Relaxed structures from a DFT study of interstitial F in amorphous InGaZnO4 (cooled at 3 K/ps)

They can include metastable forms and reference structures, such as a clean host or a free molecule. Learned potentials proposed many of the starting structures, and made any amorphous part.

A periodic cell (1 F, 24 Ga, 24 In, 96 O and 24 Zn atoms, charge -1), relaxed in r2SCAN:
169
Lattice="12.7998 0 0 0 12.7998 0 0 0 12.7998" pbc="T T T"
In 1.557 2.46 0.042
O 7.046 11.395 0.097
O 4.202 6.421 0.309
O 1.664 11.812 0.344
O 6.466 8.717 0.386
In 10.303 6.045 0.515
O 9.644 10.411 0.613
O 11.578 12.268 0.719
O 1.81 4.66 0.836
O 4.577 3.514 0.881
O 11.175 7.778 0.939
Ga 3.512 8.049 0.923
O 12.567 1.987 1.139
O 9.052 4.443 1.123
O 1.687 7.996 1.054
O 4.583 10.833 1.194
In 3.353 12.574 1.227
Ga 3.616 5.007 1.319
O 5.298 0.609 1.49
O 12.648 9.753 1.471
Ga 0.28 11.513 1.497
Zn 9.553 12.245 1.58
O 11.64 4.875 1.705
O 2.475 1.602 1.753
O 6.726 6.29 1.783
Ga 6.254 11.769 1.788
In 10.733 3.067 1.867
O 9.824 1.271 2.114
Ga 5.293 2.341 2.104
Ga 0.572 5.069 2.243
Ga 7.647 4.799 2.264
In 10.579 9.214 2.31
O 7.019 3.017 2.427
Zn 6.703 8.373 2.394
O 4.335 8.192 2.578
O 7.762 12.533 2.612
Ga 0.806 8.562 2.654
O 8.641 8.697 2.996
In 0.882 1.492 3.091
O 3.483 5.193 3.13
O 0.579 6.666 3.145
O 6.302 10.38 3.102
O 10.23 11.129 3.16
O 0.395 12.125 3.24
In 4.173 10.114 3.43
O 3.246 11.993 3.445
O 0.757 3.694 3.467
In 8.44 1.613 3.647
O 4.62 2.595 3.786
O 12.036 8.792 3.837
O 2.013 9.465 3.815
In 8.245 10.88 3.868
O 10.05 3.229 4.031
O 7.835 5.142 4.057
In 4.599 6.641 4.119
Zn 2.728 3.614 4.163
Zn 3.964 0.78 4.345
Zn 8.431 7.242 4.348
Zn 6.237 3.786 4.402
O 10.337 6.416 4.384
Ga 12.006 7.045 4.418
O 6.367 7.73 4.432
In 11.195 12.46 4.398
O 12.181 1.416 4.535
O 2.263 1.694 4.737
Zn 11.968 3.239 4.785
O 9.166 0.055 5.02
In 1.496 11.345 4.992
O 7.223 2.345 5.184
In 9.493 4.751 5.369
O 5.35 5.128 5.46
Zn 1.825 8.333 5.467
O 5.388 0.021 5.573
O 8.135 9.829 5.57
O 4.56 10.063 5.581
O 3.342 7.212 5.746
O 0.372 7.058 5.868
O 12.231 11.541 5.966
O 2.196 4.174 6.059
O 11.985 4.548 6.138
In 6.275 9.012 6.086
Ga 5.961 1.602 6.326
O 8.45 6.504 6.314
Ga 0.861 5.37 6.414
O 2.713 12.368 6.47
Zn 4.086 4.277 6.647
O 1.426 9.855 6.571
Ga 4.394 11.619 6.585
Zn 6.645 5.899 6.692
Zn 8.674 0.472 6.799
In 2.311 1.7 6.832
O 4.379 2.399 6.832
Zn 12.249 9.752 6.971
Ga 8.966 10.014 7.184
O 10.448 9.01 7.324
O 9.517 4.071 7.451
Ga 3.839 7.253 7.491
O 5.669 7.512 7.471
Zn 9.733 7.208 7.567
Zn 12.031 12.667 7.575
O 7.194 1.395 7.654
O 0.482 1.259 7.767
O 8.575 11.631 7.872
Zn 11.549 4.771 8.047
O 7.394 9.363 7.979
O 10.188 0.962 8.079
O 3.821 5.497 8.159
O 6.429 4.841 8.338
O 0.724 5.556 8.297
O 4.967 11.125 8.288
Zn 1.901 9.866 8.522
Ga 9.891 2.653 8.601
Zn 8.246 4.859 8.81
O 10.982 6.413 8.835
O 3.142 8.317 8.791
O 0.101 9.055 8.784
O 2.358 2.771 8.903
O 11.428 11.386 8.885
Zn 6.826 11.021 9.016
Zn 2.205 4.734 9.118
O 8.466 6.802 9.236
Zn 0.01 7.181 9.342
In 6.732 7.966 9.341
O 4.625 0.825 9.361
O 11.475 3.271 9.365
In 6.645 1.819 9.553
In 0.439 2.112 9.642
Ga 5.061 5.113 9.583
In 9.6 12.258 9.61
Ga 4.056 11.903 9.736
O 8.493 3.031 9.801
Ga 11.525 9.766 9.85
O 2.313 11.346 9.777
Ga 3.619 2.154 10.102
O 7.441 12.579 10.094
O 5.091 3.326 10.152
O 5.475 6.752 10.489
Ga 9.882 6.868 10.483
O 3.193 5.321 10.681
In 3.35 7.474 10.712
O 6.611 9.637 10.664
O 9.726 10.305 10.662
O 11.285 8.078 10.783
O 1.253 7.324 11.021
O 0.71 3.642 11.211
O 0.227 0.853 11.29
Zn 11.602 4.054 11.266
O 10.004 5.179 11.334
Zn 1.117 11.814 11.252
O 4.917 11.736 11.382
O 10.239 0.054 11.498
O 12.425 10.399 11.469
O 3.09 1.658 11.733
Ga 6.539 12.703 11.722
O 6.766 1.75 11.778
Zn 1.484 5.435 11.781
In 8.632 3.514 11.91
O 6.909 4.662 11.898
O 8.646 7.377 11.985
Zn 5.544 3.291 12.093
O 3.835 8.948 12.104
In 8.254 9.471 12.118
Ga 10.794 11.151 12.128
F 12.331 5.896 12.217
Ga 5.335 10.071 12.304
O 10.55 2.701 12.357
In 12.781 8.352 12.442
Ga 11.547 1.08 12.472
In 6.494 6.626 12.53

A periodic cell (1 F, 24 Ga, 24 In, 96 O and 24 Zn atoms, charge -1), relaxed in HSE06:
169
Lattice="12.7998 0 0 0 12.7998 0 0 0 12.7998" pbc="T T T"
In 1.555 2.458 0.045
O 7.042 11.412 0.101
O 4.212 6.416 0.325
O 6.465 8.73 0.376
O 1.655 11.818 0.367
In 10.373 6.003 0.558
O 9.63 10.416 0.617
O 11.566 12.279 0.732
O 1.829 4.646 0.844
O 4.572 3.5 0.874
O 11.134 7.789 0.911
Ga 3.513 8.037 0.925
O 1.688 8.024 1.049
O 12.561 1.984 1.124
O 9.075 4.448 1.132
O 4.575 10.835 1.186
Ga 3.633 5 1.324
In 3.339 12.55 1.272
O 5.277 0.599 1.531
O 12.632 9.75 1.467
Ga 0.264 11.509 1.504
Zn 9.538 12.259 1.591
O 2.457 1.58 1.745
O 11.659 4.83 1.74
O 6.782 6.317 1.753
Ga 6.246 11.769 1.789
In 10.732 3.038 1.877
O 9.699 1.321 2.03
Ga 5.273 2.339 2.111
Ga 0.597 5.047 2.247
Ga 7.656 4.806 2.25
In 10.576 9.219 2.3
O 6.978 3.053 2.449
Zn 6.701 8.362 2.385
O 4.319 8.189 2.587
Ga 0.805 8.565 2.649
O 7.748 12.506 2.652
O 8.65 8.703 3.019
In 0.886 1.478 3.083
O 3.506 5.198 3.129
O 0.568 6.662 3.109
O 6.289 10.356 3.075
O 10.224 11.13 3.165
O 0.407 12.104 3.251
In 4.177 10.101 3.437
O 0.784 3.681 3.468
O 3.253 11.969 3.456
In 8.439 1.603 3.664
O 4.581 2.584 3.783
O 12.025 8.771 3.811
O 2.003 9.459 3.821
In 8.236 10.826 3.83
O 10.028 3.23 4.029
O 7.843 5.151 4.042
In 4.585 6.646 4.137
Zn 2.732 3.598 4.168
Zn 8.425 7.207 4.336
Zn 3.945 0.771 4.362
O 12.095 1.43 4.379
Zn 6.231 3.782 4.382
O 10.35 6.392 4.389
Ga 12.01 7.03 4.394
O 6.357 7.724 4.446
In 11.195 12.433 4.418
O 2.223 1.662 4.757
Zn 11.966 3.235 4.769
O 9.206 0.101 5.036
In 1.499 11.331 4.997
O 7.199 2.332 5.171
In 9.484 4.743 5.36
O 5.35 5.124 5.449
Zn 1.814 8.329 5.475
O 5.374 0.027 5.586
O 8.071 9.909 5.583
O 4.572 10.065 5.577
O 0.385 7.024 5.829
O 3.356 7.238 5.758
O 12.25 11.578 5.978
O 2.215 4.18 6.052
O 12.01 4.512 6.145
In 6.268 9.008 6.09
Ga 5.959 1.599 6.334
O 8.46 6.479 6.311
Ga 0.868 5.352 6.409
O 2.714 12.35 6.466
Zn 4.098 4.27 6.649
O 1.403 9.853 6.573
Ga 4.397 11.614 6.582
Zn 6.638 5.91 6.681
Zn 8.681 0.477 6.817
In 2.32 1.677 6.841
O 4.369 2.386 6.827
Zn 12.228 9.785 6.999
O 10.425 9.015 7.25
Ga 8.949 10.025 7.173
O 9.535 4.054 7.441
Ga 3.853 7.257 7.5
O 5.677 7.523 7.482
Zn 9.74 7.216 7.564
Zn 12.03 12.684 7.606
O 7.192 1.418 7.662
O 0.506 1.257 7.791
O 8.582 11.632 7.885
Zn 11.556 4.778 8.042
O 7.399 9.353 7.978
O 10.19 0.965 8.114
O 3.835 5.502 8.155
O 6.432 4.849 8.328
O 0.733 5.565 8.285
O 4.965 11.143 8.286
Zn 1.895 9.862 8.528
Ga 9.904 2.659 8.62
Zn 8.253 4.857 8.771
O 10.983 6.414 8.84
O 3.141 8.313 8.794
O 0.09 9.061 8.796
O 2.367 2.778 8.905
O 11.414 11.361 8.872
Zn 6.824 11.013 9.017
Zn 2.218 4.743 9.103
O 8.478 6.795 9.217
Zn 0.005 7.185 9.348
O 4.635 0.835 9.384
O 11.494 3.275 9.363
In 6.761 7.963 9.353
In 6.657 1.817 9.565
Ga 5.073 5.125 9.575
In 9.603 12.245 9.618
In 0.462 2.126 9.653
Ga 4.055 11.912 9.734
O 8.504 3.048 9.811
O 2.317 11.351 9.782
Ga 11.535 9.772 9.881
Ga 3.633 2.173 10.104
O 7.45 12.576 10.092
O 5.1 3.345 10.157
O 5.487 6.755 10.484
Ga 9.87 6.885 10.493
O 3.192 5.351 10.668
In 3.347 7.482 10.706
O 6.617 9.638 10.654
O 9.736 10.31 10.677
O 11.286 8.079 10.788
O 1.252 7.332 11.031
O 0.72 3.647 11.216
O 0.214 0.854 11.272
Zn 11.615 4.054 11.259
Zn 1.128 11.824 11.267
O 10.036 5.217 11.372
O 4.925 11.716 11.366
O 10.25 0.048 11.492
O 12.42 10.404 11.489
O 3.052 1.67 11.708
Ga 6.531 12.691 11.706
O 6.739 1.731 11.758
Zn 1.508 5.435 11.79
In 8.667 3.559 11.906
O 6.937 4.664 11.933
O 8.588 7.419 11.906
Zn 5.572 3.296 12.098
O 3.843 8.928 12.105
In 8.244 9.491 12.109
Ga 10.789 11.156 12.144
O 10.556 2.71 12.337
F 12.37 5.894 12.274
Ga 5.327 10.068 12.307
In 12.777 8.35 12.445
Ga 11.545 1.083 12.459
In 6.52 6.645 12.512

A periodic cell (24 Ga, 24 In, 96 O and 24 Zn atoms), relaxed in r2SCAN:
168
Lattice="12.7998 0 0 0 12.7998 0 0 0 12.7998" pbc="T T T"
In 1.542 2.436 0.07
O 7.042 11.389 0.107
O 4.183 6.439 0.335
O 6.441 8.715 0.401
O 1.654 11.848 0.367
In 10.123 6.166 0.585
O 9.65 10.393 0.627
O 11.559 12.266 0.733
O 4.617 3.541 0.918
O 1.841 4.661 0.856
O 11.269 7.738 0.987
Ga 3.517 8.078 0.965
O 1.694 8.048 1.099
O 12.55 1.978 1.152
O 9.058 4.477 1.189
O 11.772 4.872 1.224
O 4.577 10.831 1.216
In 3.347 12.577 1.283
Ga 3.635 5.014 1.362
O 5.296 0.609 1.503
O 12.641 9.788 1.506
Ga 0.273 11.549 1.523
Zn 9.576 12.271 1.613
O 2.461 1.612 1.786
In 10.767 3.135 1.848
O 6.724 6.291 1.811
Ga 6.262 11.777 1.8
Ga 5.319 2.339 2.125
O 9.894 1.298 2.167
Ga 0.53 5.1 2.186
Ga 7.622 4.792 2.314
In 10.578 9.225 2.323
O 7.055 2.994 2.414
Zn 6.698 8.39 2.421
O 4.342 8.211 2.616
O 7.78 12.556 2.6
Ga 0.795 8.58 2.695
O 8.644 8.677 2.978
In 0.86 1.517 3.122
O 0.525 6.664 3.131
O 6.313 10.404 3.127
O 3.46 5.219 3.165
O 10.228 11.138 3.183
O 0.384 12.156 3.263
O 0.655 3.729 3.427
In 4.175 10.138 3.463
O 3.243 12.013 3.473
In 8.452 1.645 3.639
O 4.642 2.615 3.799
O 12.024 8.807 3.859
O 2.001 9.482 3.857
In 8.245 10.93 3.904
O 10.09 3.3 3.987
O 7.805 5.127 4.107
Zn 2.689 3.661 4.169
In 4.581 6.667 4.164
O 10.325 6.396 4.305
Zn 3.956 0.813 4.367
Ga 11.981 7.057 4.428
Zn 8.429 7.266 4.366
In 11.188 12.489 4.414
Zn 6.22 3.791 4.455
O 6.366 7.741 4.466
O 12.206 1.425 4.627
O 2.264 1.766 4.736
Zn 11.956 3.254 4.814
O 9.154 0.074 5.026
In 1.473 11.354 5.023
O 7.237 2.351 5.198
In 9.498 4.77 5.385
O 5.333 5.153 5.488
Zn 1.805 8.358 5.514
O 5.384 0.044 5.594
O 8.159 9.809 5.57
O 4.559 10.085 5.605
O 3.319 7.235 5.79
O 0.346 7.08 5.875
O 12.218 11.548 5.981
O 2.167 4.205 6.07
In 6.275 9.038 6.108
O 11.952 4.581 6.159
Ga 5.961 1.623 6.346
O 8.471 6.527 6.33
Ga 0.832 5.398 6.432
O 2.704 12.403 6.461
O 1.415 9.877 6.627
Ga 4.384 11.646 6.601
Zn 4.065 4.293 6.654
Zn 6.645 5.939 6.689
Zn 8.667 0.496 6.808
In 2.294 1.727 6.835
O 4.369 2.418 6.848
Zn 12.241 9.784 7.031
Ga 8.967 10.022 7.195
O 10.449 9.023 7.391
O 9.52 4.077 7.468
Ga 3.822 7.271 7.535
O 5.649 7.543 7.498
Zn 9.722 7.227 7.612
Zn 12.028 12.687 7.582
O 7.199 1.429 7.674
O 0.48 1.277 7.79
O 8.567 11.644 7.869
O 7.394 9.373 7.995
O 10.185 0.971 8.097
Zn 11.534 4.772 8.08
O 3.825 5.505 8.176
O 6.441 4.884 8.337
O 0.706 5.572 8.318
O 4.953 11.139 8.304
Ga 9.885 2.659 8.629
Zn 1.897 9.876 8.568
Zn 8.25 4.876 8.815
O 0.112 9.034 8.849
O 2.339 2.8 8.932
O 10.967 6.418 8.873
O 3.083 8.281 8.864
O 11.44 11.375 8.886
Zn 6.818 11.032 9.024
Zn 2.209 4.761 9.106
O 8.462 6.814 9.302
O 4.625 0.845 9.383
O 11.46 3.281 9.413
Zn 12.793 7.166 9.38
In 6.717 7.975 9.359
In 6.653 1.827 9.576
Ga 5.079 5.127 9.583
In 9.602 12.248 9.607
In 0.429 2.138 9.659
O 8.498 3.07 9.833
O 2.309 11.366 9.803
Ga 4.053 11.924 9.754
Ga 11.52 9.761 9.873
Ga 3.625 2.187 10.106
O 7.443 12.58 10.107
O 5.11 3.347 10.161
O 5.465 6.755 10.518
Ga 9.903 6.88 10.513
O 3.193 5.312 10.69
O 6.608 9.638 10.684
O 9.732 10.287 10.672
In 3.316 7.441 10.778
O 11.309 8.068 10.853
O 1.14 7.163 11.177
O 0.235 0.897 11.323
O 0.654 3.697 11.286
Zn 1.123 11.849 11.272
Zn 11.576 4.003 11.362
O 10.137 5.246 11.437
O 4.914 11.743 11.397
O 10.25 0.042 11.49
O 12.432 10.419 11.487
O 3.101 1.732 11.749
Ga 6.54 12.706 11.736
O 6.771 1.757 11.796
Zn 1.549 5.363 11.829
In 8.618 3.514 11.948
O 6.923 4.674 11.932
Zn 5.538 3.295 12.106
O 8.669 7.372 12.069
O 3.802 8.953 12.121
In 8.232 9.482 12.145
Ga 10.78 11.148 12.14
Ga 5.315 10.078 12.317
O 10.49 2.664 12.382
Ga 11.528 1.071 12.493
In 0.008 8.461 12.498
In 6.451 6.627 12.564
